Relaxed structures from a DFT study of the reaction N-SiH2(NEt2)* + H → N-SiH(NEt2)* + H2 (hydrogen abstraction by a radical; following N-H* + SiH2(NEt2)2 → N-SiH2(NEt2)* + HNEt2; the grafted Si is bonded to one NH of the surface) on β-Si3N4(0001) with 6.0 NH2 and 6.0 NH per nm²

They can include metastable forms, forms that only their symmetry keeps from distorting, and reference structures, such as a clean host or a free molecule. Many lattices were held, and may come from another functional. Learned potentials proposed many of the starting structures, and made any amorphous part.

A slab (4 C, 55 H, 70 N and 46 Si atoms, net moment 1 μB), relaxed in r2SCAN+rVV10 with the first 60 atoms held:
175
Lattice="13.1581 0 0 -6.5791 11.3953 0 0 0 25" pbc="T T F"
H 10.907 0.976 6
H 6.859 1.361 6
H 1.971 1.461 6
H 4.328 4.775 6
H 0.28 5.159 6
H 8.55 5.26 6
H -2.251 8.573 6
H 6.859 8.958 6
H 1.971 9.058 6
H 4.546 1.866 6.36
H -0.657 2.727 6.36
H 9.269 3.005 6.359
H -2.033 5.664 6.36
H 5.922 6.525 6.36
H 2.689 6.803 6.359
H 4.546 9.463 6.36
H -0.657 10.323 6.36
H -3.89 10.602 6.359
N 8.772 0 7.197
Si 10.487 0.212 7.197
Si 7.731 1.379 7.197
Si 1.52 2.207 7.197
N -0.203 2.392 7.197
N 4.609 2.426 7.197
N 8.752 2.779 7.197
N 2.193 3.798 7.197
Si 3.908 4.011 7.197
Si 1.152 5.177 7.197
Si 8.099 6.006 7.197
N -1.97 6.225 7.197
N 6.376 6.191 7.197
N 2.173 6.577 7.197
N -4.386 7.597 7.197
Si -2.672 7.809 7.197
Si 7.731 8.975 7.197
Si 1.52 9.804 7.197
N -0.203 9.989 7.197
N 4.609 10.023 7.197
N -4.406 10.375 7.197
N 4.386 0 8.649
N 10.985 1.02 8.649
N 1.97 1.372 8.649
N 6.783 1.406 8.649
Si 5.059 1.591 8.649
Si -1.152 2.42 8.649
Si 9.251 3.586 8.649
N -2.193 3.799 8.649
N 4.406 4.818 8.649
N 0.203 5.205 8.649
N 8.549 5.171 8.649
Si -1.52 5.389 8.649
Si 5.427 6.218 8.649
Si 2.672 7.384 8.649
N 4.386 7.597 8.649
N -2.173 8.617 8.649
N 1.97 8.969 8.649
N 6.782 9.003 8.649
Si 5.059 9.188 8.649
Si -1.152 10.017 8.649
Si -3.908 11.183 8.649
Si 10.489 0.201 10.1
Si 7.741 1.394 10.102
Si 1.511 2.207 10.097
N -0.212 2.401 10.087
N 4.618 2.416 10.095
N 8.764 2.793 10.094
N 2.191 3.802 10.121
Si 3.911 3.997 10.094
Si 1.157 5.186 10.099
Si 8.088 6.013 10.101
N -1.955 6.217 10.094
N 6.357 6.195 10.096
N 2.181 6.594 10.13
N -4.383 7.6 10.118
Si -2.663 7.803 10.105
Si 7.739 8.986 10.101
Si 1.499 9.809 10.09
N -0.219 9.987 10.094
N 4.608 10.003 10.095
N -4.398 10.387 10.091
N 2.19 11.392 10.12
N 10.982 1.021 11.534
N 1.979 1.378 11.537
Si -1.16 2.409 11.543
N 4.385 4.819 11.546
N 8.542 5.187 11.547
N 6.788 9 11.546
N 6.8 1.43 11.55
Si 5.084 1.579 11.552
Si 9.25 3.614 11.554
N -2.185 3.805 11.645
N 0.215 5.233 11.557
Si -1.519 5.398 11.563
Si 5.421 6.208 11.561
Si 2.661 7.432 11.577
N -2.16 8.601 11.556
N 1.939 8.978 11.555
Si 5.078 9.196 11.563
Si -1.155 10.003 11.565
Si -3.906 11.192 11.553
N -2.186 11.391 11.645
N 4.37 7.595 11.694
N -0.135 2.372 12.902
N 4.595 2.449 12.937
N 8.735 2.772 12.939
N 6.426 6.206 12.936
N -0.132 10.022 12.938
N 4.587 10.096 12.921
N -4.431 10.335 12.929
Si 10.497 0.27 13.02
Si 7.717 1.41 13.027
Si 1.553 2.173 13.012
Si 3.919 3.999 12.996
Si 1.079 5.042 13.024
Si 8.125 6.007 13.023
N -2.006 6.267 12.952
Si -2.688 7.843 13.03
Si 7.715 8.961 13.02
Si 1.57 9.892 12.984
N 8.789 0.065 13.13
N 2.212 3.782 13.133
N 2.12 6.566 13.134
N 8.768 7.602 13.146
H 3.031 6.205 13.534
H 4.219 1.821 13.649
H -2.478 5.64 13.611
H 6.098 6.891 13.621
H -3.692 10.305 13.635
H -0.486 10.682 13.636
H 9.459 2.776 13.657
H -0.56 2.868 13.68
H 4.283 9.479 13.67
N 2.186 9.026 14.34
N 10.921 1.147 14.435
N 6.743 1.285 14.437
N 2.124 1.396 14.43
N 0.115 4.926 14.415
N 4.284 4.988 14.352
N 8.712 5.212 14.43
N -2.304 8.781 14.416
N 6.717 8.867 14.426
H 5.251 5.228 14.528
H 1.807 0.462 14.648
H -0.701 5.486 14.596
H -1.341 8.989 14.637
H 11.887 1.191 14.731
H 6.113 2.04 14.669
H 8.372 4.288 14.66
Si 1.596 7.478 14.691
H 6.153 9.675 14.661
H 0.137 7.426 14.77
H 2.347 9.624 15.147
H 10.319 1.004 15.24
H 0.436 4.395 15.21
H 3.792 4.767 15.208
H 7.24 0.978 15.268
H 2.18 1.961 15.268
H 8.745 5.791 15.263
H 7.212 8.548 15.254
H -2.825 8.552 15.255
H 4.192 7.625 15.539
N 2.32 6.876 16.098
C 3.694 7.264 16.446
H 2.101 4.127 16.452
H 0.536 6.087 16.828
H 4.261 6.377 16.757
C 1.588 6.134 17.124
H 3.283 9.251 17.242
C 2.12 4.727 17.37
C 3.788 8.324 17.535
H 3.149 4.735 17.74
H 4.838 8.562 17.73
H 1.509 4.212 18.117
H 1.606 6.694 18.067
H 3.348 7.985 18.476

A slab (4 C, 55 H, 70 N and 46 Si atoms, net moment 1 μB), relaxed in r2SCAN+rVV10 with the first 60 atoms held:
175
Lattice="13.1581 0 0 -6.5791 11.3953 0 0 0 25" pbc="T T F"
H 10.907 0.976 6
H 6.859 1.361 6
H 1.971 1.461 6
H 4.328 4.775 6
H 0.28 5.159 6
H 8.55 5.26 6
H -2.251 8.573 6
H 6.859 8.958 6
H 1.971 9.058 6
H 4.546 1.866 6.36
H -0.657 2.727 6.36
H 9.269 3.005 6.359
H -2.033 5.664 6.36
H 5.922 6.525 6.36
H 2.689 6.803 6.359
H 4.546 9.463 6.36
H -0.657 10.323 6.36
H -3.89 10.602 6.359
N 8.772 0 7.197
Si 10.487 0.212 7.197
Si 7.731 1.379 7.197
Si 1.52 2.207 7.197
N -0.203 2.392 7.197
N 4.609 2.426 7.197
N 8.752 2.779 7.197
N 2.193 3.798 7.197
Si 3.908 4.011 7.197
Si 1.152 5.177 7.197
Si 8.099 6.006 7.197
N -1.97 6.225 7.197
N 6.376 6.191 7.197
N 2.173 6.577 7.197
N -4.386 7.597 7.197
Si -2.672 7.809 7.197
Si 7.731 8.975 7.197
Si 1.52 9.804 7.197
N -0.203 9.989 7.197
N 4.609 10.023 7.197
N -4.406 10.375 7.197
N 4.386 0 8.649
N 10.985 1.02 8.649
N 1.97 1.372 8.649
N 6.783 1.406 8.649
Si 5.059 1.591 8.649
Si -1.152 2.42 8.649
Si 9.251 3.586 8.649
N -2.193 3.799 8.649
N 4.406 4.818 8.649
N 0.203 5.205 8.649
N 8.549 5.171 8.649
Si -1.52 5.389 8.649
Si 5.427 6.218 8.649
Si 2.672 7.384 8.649
N 4.386 7.597 8.649
N -2.173 8.617 8.649
N 1.97 8.969 8.649
N 6.782 9.003 8.649
Si 5.059 9.188 8.649
Si -1.152 10.017 8.649
Si -3.908 11.183 8.649
Si 10.49 0.201 10.1
Si 7.741 1.393 10.102
Si 1.512 2.208 10.096
N -0.212 2.402 10.088
N 4.619 2.416 10.096
N 8.764 2.793 10.094
N 2.192 3.802 10.119
Si 3.912 3.997 10.095
Si 1.157 5.186 10.097
Si 8.088 6.013 10.101
N -1.956 6.216 10.094
N 6.357 6.195 10.096
N 2.182 6.593 10.128
N -4.383 7.6 10.12
Si -2.663 7.803 10.105
Si 7.739 8.985 10.101
Si 1.498 9.809 10.091
N -0.22 9.987 10.094
N 4.609 10.004 10.095
N -4.398 10.386 10.091
N 2.191 11.391 10.121
N 10.983 1.02 11.537
N 1.979 1.377 11.535
Si -1.161 2.412 11.541
N 4.387 4.818 11.547
N 8.54 5.186 11.548
N 6.788 8.999 11.547
N 6.801 1.427 11.551
Si 5.086 1.58 11.553
Si 9.247 3.613 11.553
N -2.188 3.805 11.646
N 0.214 5.231 11.554
Si -1.519 5.397 11.563
Si 5.421 6.208 11.561
Si 2.661 7.43 11.575
N -2.159 8.6 11.558
N 1.939 8.977 11.554
Si 5.077 9.194 11.562
Si -1.156 10.004 11.564
Si -3.907 11.192 11.552
N -2.187 11.392 11.645
N 4.37 7.595 11.692
N -0.132 2.383 12.899
N 4.605 2.451 12.941
N 8.735 2.77 12.939
N 6.421 6.201 12.94
N -0.133 10.028 12.937
N 4.586 10.091 12.923
N -4.432 10.334 12.927
Si 10.498 0.266 13.02
Si 7.718 1.406 13.028
Si 1.557 2.171 13.011
Si 3.924 3.999 12.999
Si 1.089 5.035 13.014
Si 8.121 6.006 13.023
N -2.012 6.261 12.953
Si -2.689 7.841 13.03
Si 7.714 8.96 13.02
Si 1.568 9.887 12.986
N 8.79 0.061 13.136
N 2.219 3.775 13.119
N 2.121 6.557 13.118
N 8.767 7.6 13.149
H 3.03 6.21 13.533
H -2.498 5.635 13.604
H 6.091 6.883 13.627
H -3.697 10.312 13.638
H -0.487 10.689 13.632
H 4.231 1.823 13.654
H -0.598 2.77 13.711
H 9.452 2.788 13.663
H 4.263 9.471 13.662
N 2.175 9.007 14.333
N 10.937 1.141 14.436
N 6.748 1.282 14.442
N 2.121 1.397 14.431
N 4.265 4.985 14.366
N 8.708 5.209 14.432
N -2.303 8.778 14.418
N 6.718 8.866 14.427
N 0.189 5.001 14.454
H -0.711 5.445 14.549
H 5.227 5.221 14.57
H 0.085 7.472 14.627
H -1.341 8.992 14.631
H 1.799 0.467 14.662
H 11.901 1.118 14.749
H 6.119 2.036 14.682
H 8.355 4.29 14.665
Si 1.543 7.461 14.664
H 6.145 9.669 14.657
H 0.344 4.257 15.12
H 2.346 9.593 15.145
H 10.325 1.002 15.234
H 3.757 4.744 15.21
H 7.243 0.962 15.268
H 2.196 1.969 15.264
H 8.743 5.791 15.262
H -2.817 8.545 15.26
H 7.215 8.556 15.257
H 4.115 7.668 15.546
N 2.237 6.902 16.104
C 3.604 7.318 16.45
H -0.512 6.442 16.683
H 1.564 5.01 16.798
H 4.17 6.439 16.789
C 1.589 6.063 17.119
H 3.148 9.312 17.193
C 0.195 6.52 17.512
C 3.653 8.398 17.522
H 0.213 7.562 17.844
H 4.69 8.654 17.761
H 2.228 6.086 18.007
H -0.188 5.902 18.329
H 3.168 8.069 18.445

A slab (4 C, 55 H, 70 N and 46 Si atoms, net moment 1 μB), relaxed in r2SCAN+rVV10 with the first 60 atoms held:
175
Lattice="13.1581 0 0 -6.5791 11.3953 0 0 0 25" pbc="T T F"
H 10.907 0.976 6
H 6.859 1.361 6
H 1.971 1.461 6
H 4.328 4.775 6
H 0.28 5.159 6
H 8.55 5.26 6
H -2.251 8.573 6
H 6.859 8.958 6
H 1.971 9.058 6
H 4.546 1.866 6.36
H -0.657 2.727 6.36
H 9.269 3.005 6.359
H -2.033 5.664 6.36
H 5.922 6.525 6.36
H 2.689 6.803 6.359
H 4.546 9.463 6.36
H -0.657 10.323 6.36
H -3.89 10.602 6.359
N 8.772 0 7.197
Si 10.487 0.212 7.197
Si 7.731 1.379 7.197
Si 1.52 2.207 7.197
N -0.203 2.392 7.197
N 4.609 2.426 7.197
N 8.752 2.779 7.197
N 2.193 3.798 7.197
Si 3.908 4.011 7.197
Si 1.152 5.177 7.197
Si 8.099 6.006 7.197
N -1.97 6.225 7.197
N 6.376 6.191 7.197
N 2.173 6.577 7.197
N -4.386 7.597 7.197
Si -2.672 7.809 7.197
Si 7.731 8.975 7.197
Si 1.52 9.804 7.197
N -0.203 9.989 7.197
N 4.609 10.023 7.197
N -4.406 10.375 7.197
N 4.386 0 8.649
N 10.985 1.02 8.649
N 1.97 1.372 8.649
N 6.783 1.406 8.649
Si 5.059 1.591 8.649
Si -1.152 2.42 8.649
Si 9.251 3.586 8.649
N -2.193 3.799 8.649
N 4.406 4.818 8.649
N 0.203 5.205 8.649
N 8.549 5.171 8.649
Si -1.52 5.389 8.649
Si 5.427 6.218 8.649
Si 2.672 7.384 8.649
N 4.386 7.597 8.649
N -2.173 8.617 8.649
N 1.97 8.969 8.649
N 6.782 9.003 8.649
Si 5.059 9.188 8.649
Si -1.152 10.017 8.649
Si -3.908 11.183 8.649
Si 10.492 0.201 10.101
Si 7.739 1.389 10.102
Si 1.505 2.208 10.102
N -0.219 2.392 10.094
N 4.618 2.414 10.095
N 8.761 2.791 10.094
N 2.192 3.799 10.132
Si 3.914 3.998 10.101
Si 1.159 5.19 10.102
Si 8.086 6.006 10.102
N -1.961 6.212 10.094
N 6.361 6.189 10.094
N 2.182 6.591 10.095
N -4.385 7.596 10.13
Si -2.665 7.796 10.1
Si 7.74 8.986 10.1
Si 1.504 9.802 10.104
N -0.22 9.988 10.093
N 4.617 10.01 10.094
N -4.4 10.39 10.094
N 2.192 11.392 10.132
N 4.383 0.003 11.642
N 10.989 1.004 11.554
N 1.949 1.377 11.557
N 6.797 1.42 11.555
Si 5.078 1.588 11.556
Si -1.163 2.408 11.555
Si 9.248 3.601 11.555
N -2.192 3.798 11.644
N 4.411 4.8 11.555
N 0.217 5.225 11.558
N 8.531 5.173 11.555
Si -1.504 5.385 11.555
Si 5.417 6.205 11.555
Si 2.67 7.401 11.555
N 4.389 7.598 11.647
N -2.17 8.6 11.554
N 1.943 8.968 11.563
N 6.797 9.014 11.554
Si 5.079 9.184 11.55
Si -1.17 10.008 11.55
Si -3.914 11.2 11.556
N -0.158 2.426 12.937
N 4.57 2.452 12.939
N 8.757 2.724 12.936
N -2.022 6.248 12.934
N 6.421 6.218 12.937
N 2.196 6.516 12.944
N -0.168 10.032 12.93
N 4.57 10.057 12.926
N -4.405 10.322 12.938
Si 10.477 0.231 13.02
Si 7.724 1.366 13.021
Si 1.537 2.21 13.02
Si 3.902 4.019 13.018
Si 1.147 5.161 13.019
Si 8.116 6.005 13.019
Si -2.686 7.821 13.015
Si 7.722 8.961 13.019
Si 1.522 9.817 13.02
N 2.196 3.799 13.182
N 8.768 7.596 13.183
N 2.194 11.393 13.176
H 4.167 1.819 13.631
H 9.509 2.678 13.626
H -0.499 3.103 13.621
H -2.442 5.614 13.617
H 2.99 6.4 13.58
H 6.082 6.899 13.617
H -3.647 10.277 13.622
H -0.507 10.723 13.601
H 4.254 9.424 13.655
H 1.877 7.938 14.322
N 10.914 1.129 14.43
N 6.742 1.285 14.432
N 2.098 1.376 14.425
N 4.335 4.935 14.418
N 0.145 5.105 14.424
N 8.677 5.173 14.425
N -2.229 8.716 14.421
N 6.721 8.891 14.429
H 11.899 1.334 14.542
H -0.527 5.852 14.542
H -1.238 8.891 14.53
N 1.95 8.949 14.453
H 1.787 0.422 14.552
H 6.099 2.041 14.621
H 8.371 4.218 14.56
H 5.315 5.146 14.556
H 6.096 9.666 14.608
H 10.534 0.708 15.272
H 7.243 0.983 15.26
H 2.021 1.907 15.283
H 3.893 4.634 15.277
H 0.645 4.92 15.285
H 8.62 5.706 15.283
H -2.631 8.364 15.281
H 7.218 8.629 15.271
H -0.273 10.24 15.756
Si 2.608 9.504 15.926
H 3.024 8.286 16.704
C 0.065 10.315 16.792
N 1.514 10.511 16.805
H 9 1.722 16.905
H -0.005 8.173 17.107
H -0.417 11.216 17.194
H -1.482 9.025 17.596
C -0.389 9.087 17.572
H 7.409 1.656 17.676
C 8.46 1.372 17.79
C 2.032 11.258 17.946
H 3.097 11.016 18.063
H -0.03 9.115 18.605
H 8.853 1.897 18.665
H 1.54 10.926 18.873

A slab (4 C, 55 H, 70 N and 46 Si atoms, net moment 1 μB), relaxed in r2SCAN+rVV10 with the first 60 atoms held:
175
Lattice="13.1581 0 0 -6.5791 11.3953 0 0 0 25" pbc="T T F"
H 10.907 0.976 6
H 6.859 1.361 6
H 1.971 1.461 6
H 4.328 4.775 6
H 0.28 5.159 6
H 8.55 5.26 6
H -2.251 8.573 6
H 6.859 8.958 6
H 1.971 9.058 6
H 4.546 1.866 6.36
H -0.657 2.727 6.36
H 9.268 3.005 6.359
H -2.033 5.664 6.36
H 5.922 6.525 6.36
H 2.69 6.803 6.359
H 4.546 9.463 6.36
H -0.657 10.323 6.36
H -3.89 10.602 6.359
N 8.772 0 7.197
Si 10.487 0.212 7.197
Si 7.731 1.378 7.197
Si 1.52 2.207 7.197
N -0.203 2.392 7.197
N 4.609 2.426 7.197
N 8.752 2.779 7.197
N 2.193 3.798 7.197
Si 3.908 4.011 7.197
Si 1.152 5.177 7.197
Si 8.099 6.006 7.197
N -1.97 6.225 7.197
N 6.376 6.19 7.197
N 2.173 6.577 7.197
N -4.386 7.597 7.197
Si -2.672 7.809 7.197
Si 7.731 8.975 7.197
Si 1.52 9.804 7.197
N -0.203 9.989 7.197
N 4.609 10.023 7.197
N -4.406 10.375 7.197
N 4.386 0 8.649
N 10.985 1.02 8.649
N 1.97 1.372 8.649
N 6.782 1.406 8.649
Si 5.059 1.591 8.649
Si -1.152 2.42 8.649
Si 9.251 3.586 8.649
N -2.193 3.798 8.649
N 4.406 4.818 8.649
N 0.203 5.205 8.649
N 8.549 5.171 8.649
Si -1.52 5.39 8.649
Si 5.427 6.218 8.649
Si 2.672 7.384 8.649
N 4.386 7.597 8.649
N -2.173 8.617 8.649
N 1.97 8.969 8.649
N 6.782 9.003 8.649
Si 5.059 9.188 8.649
Si -1.152 10.017 8.649
Si -3.908 11.183 8.649
Si 10.492 0.201 10.101
Si 7.739 1.389 10.102
Si 1.506 2.208 10.102
N -0.219 2.392 10.094
N 4.618 2.414 10.095
N 8.76 2.791 10.093
N 2.192 3.799 10.132
Si 3.914 3.998 10.102
Si 1.159 5.19 10.102
Si 8.085 6.006 10.102
N -1.962 6.212 10.094
N 6.36 6.19 10.094
N 2.182 6.592 10.095
N -4.386 7.597 10.132
Si -2.665 7.797 10.101
Si 7.739 8.987 10.101
Si 1.505 9.802 10.105
N -0.22 9.988 10.093
N 4.617 10.01 10.095
N -4.4 10.39 10.095
N 2.193 11.393 10.133
N 4.383 0.003 11.642
N 10.991 1.002 11.554
N 1.95 1.377 11.556
N 6.797 1.419 11.554
Si 5.078 1.588 11.556
Si -1.162 2.408 11.555
Si 9.246 3.6 11.555
N -2.193 3.797 11.644
N 4.41 4.801 11.555
N 0.216 5.223 11.557
N 8.53 5.173 11.555
Si -1.506 5.384 11.554
Si 5.416 6.206 11.555
Si 2.669 7.401 11.556
N 4.387 7.598 11.649
N -2.169 8.6 11.555
N 1.944 8.97 11.565
N 6.796 9.017 11.556
Si 5.077 9.185 11.553
Si -1.168 10.008 11.551
Si -3.913 11.2 11.556
N -0.155 2.427 12.935
N 4.57 2.453 12.938
N 8.754 2.725 12.936
N -2.024 6.246 12.934
N 6.421 6.219 12.937
N 2.19 6.515 12.942
N -0.166 10.034 12.931
N 4.563 10.055 12.933
N -4.403 10.321 12.938
Si 10.476 0.233 13.02
Si 7.723 1.366 13.021
Si 1.539 2.21 13.019
Si 3.902 4.021 13.019
Si 1.146 5.158 13.018
Si 8.115 6.005 13.019
Si -2.686 7.82 13.014
Si 7.723 8.961 13.02
Si 1.524 9.819 13.025
N 8.774 0 13.182
N 2.196 3.798 13.182
N 8.768 7.596 13.183
H 4.169 1.82 13.631
H 9.51 2.676 13.621
H -0.495 3.106 13.618
H -2.445 5.613 13.615
H 2.977 6.413 13.589
H 6.082 6.9 13.617
H 4.215 9.415 13.642
H -3.646 10.278 13.622
H -0.507 10.724 13.602
H 1.807 7.932 14.3
N 10.916 1.147 14.418
N 6.736 1.283 14.429
N 2.099 1.376 14.425
N 4.336 4.936 14.419
N 0.142 5.1 14.423
N 8.676 5.173 14.425
N -2.226 8.713 14.421
N 1.954 8.932 14.448
N 6.719 8.892 14.427
H 11.9 1.357 14.529
H -0.532 5.846 14.538
H -1.233 8.885 14.52
H 1.784 0.424 14.556
H 6.096 2.04 14.622
H 8.371 4.217 14.557
H 5.314 5.148 14.56
H 6.079 9.659 14.588
H 10.525 0.766 15.271
H 7.232 0.969 15.255
H 2.026 1.91 15.282
H 3.887 4.645 15.277
H 0.643 4.921 15.284
H 8.614 5.705 15.283
H -2.619 8.355 15.282
H 7.21 8.643 15.276
H -0.363 10.226 15.78
Si 2.484 9.374 16.012
H 3.805 10.087 16.018
C -0.015 10.328 16.81
N 1.435 10.514 16.797
H 8.966 1.714 16.856
H -0.114 8.2 17.197
H -0.479 11.247 17.189
H 7.365 1.684 17.608
C -0.482 9.133 17.635
C 8.409 1.385 17.739
H -1.575 9.091 17.668
C 1.96 11.273 17.93
H 3.018 11.019 18.063
H 8.799 1.919 18.61
H -0.115 9.188 18.663
H 1.456 10.969 18.859
